Relaxed structures: AgCu2I4

In AgCu2I4, a fraction x of the Cu atoms was replaced by Au. Every composition used one cell of 14 atoms with 4 of these sites, and the atoms and the lattice relaxed.

AgCu2I4 (C2), relaxed in r2SCAN (VASP):
{"group": "C2", "cell": {"a": 8.737, "b": 11.898, "c": 6.178, "beta": 134.99}, "sites": [["Ag", "2a", 0, 0.0001, 0], ["Cu", "2a", 0, 0.4999, 0], ["Cu", "2b", 0, 0.7499, 0.5], ["I", "4c", 0.2328, 0.6322, 0.9969], ["I", "4c", 0.236, 0.3679, 0.4688]]}

AgCu2I4 (C2), relaxed in PBEsol (Quantum ESPRESSO):
{"group": "C2", "cell": {"a": 8.513, "b": 11.713, "c": 6.021, "beta": 134.97}, "sites": [["Ag", "2a", 0, 0.9999, 0], ["Cu", "2a", 0, 0.5, 0], ["Cu", "2b", 0, 0.75, 0.5], ["I", "4c", 0.2312, 0.3658, 0.4707], ["I", "4c", 0.2394, 0.6342, 0.0081]]}

Ag2Cu3AuI8 (C2), relaxed in PBEsol (Quantum ESPRESSO):
{"group": "C2", "cell": {"a": 8.553, "b": 11.932, "c": 8.57, "beta": 90.08}, "sites": [["Ag", "2a", 0, 0.0002, 0], ["Ag", "2b", 0, 0.4998, 0.5], ["Au", "2a", 0, 0.4995, 0], ["Cu", "2b", 0, 0.9997, 0.5], ["Cu", "4c", 0.2467, 0.2501, 0.2541], ["I", "4c", 0.0032, 0.8684, 0.7357], ["I", "4c", 0.0103, 0.3582, 0.7524], ["I", "4c", 0.2364, 0.1307, 0.5022], ["I", "4c", 0.2462, 0.643, 0.0034]]}

AgCuAuI4 (C2), relaxed in r2SCAN (VASP):
{"group": "C2", "cell": {"a": 8.776, "b": 12.19, "c": 6.206, "beta": 134.98}, "sites": [["Ag", "2a", 0, 0.0002, 0], ["Au", "2b", 0, 0.7499, 0.5], ["Cu", "2a", 0, 0.4997, 0], ["I", "4c", 0.2197, 0.3726, 0.4683], ["I", "4c", 0.2484, 0.6275, 0.029]]}

AgCuAuI4 (C2), relaxed in PBEsol (Quantum ESPRESSO):
{"group": "C2", "cell": {"a": 8.575, "b": 11.955, "c": 6.066, "beta": 134.96}, "sites": [["Ag", "2a", 0, 0.9999, 0], ["Au", "2b", 0, 0.7498, 0.5], ["Cu", "2a", 0, 0.5, 0], ["I", "4c", 0.215, 0.3706, 0.47], ["I", "4c", 0.2448, 0.1295, 0.9597]]}

Ag2CuAu3I8 (C2), relaxed in PBEsol (Quantum ESPRESSO):
{"group": "C2", "cell": {"a": 8.617, "b": 12.169, "c": 8.634, "beta": 90.11}, "sites": [["Ag", "2a", 0, 0.002, 0], ["Ag", "2b", 0, 0.4984, 0.5], ["Au", "2a", 0, 0.4986, 0], ["Au", "4c", 0.2498, 0.2499, 0.2564], ["Cu", "2b", 0, 0.0004, 0.5], ["I", "4c", 0.0143, 0.8738, 0.2642], ["I", "4c", 0.0245, 0.3623, 0.753], ["I", "4c", 0.2368, 0.1258, 0.5196], ["I", "4c", 0.2449, 0.6385, 0.0185]]}

AgAu2I4 (C2), relaxed in r2SCAN (VASP):
{"group": "C2", "cell": {"a": 8.879, "b": 12.531, "c": 6.28, "beta": 134.96}, "sites": [["Ag", "2a", 0, 0, 0], ["Au", "2a", 0, 0.4999, 0], ["Au", "2b", 0, 0.7498, 0.5], ["I", "4c", 0.2331, 0.3671, 0.4927], ["I", "4c", 0.2403, 0.133, 0.9732]]}

AgAu2I4 (C2), relaxed in PBEsol (Quantum ESPRESSO):
{"group": "C2", "cell": {"a": 8.693, "b": 12.29, "c": 6.149, "beta": 134.93}, "sites": [["Ag", "2a", 0, 0, 0], ["Au", "2a", 0, 0.4999, 0], ["Au", "2b", 0, 0.7498, 0.5], ["I", "4c", 0.2289, 0.3653, 0.4948], ["I", "4c", 0.234, 0.1349, 0.9628]]}
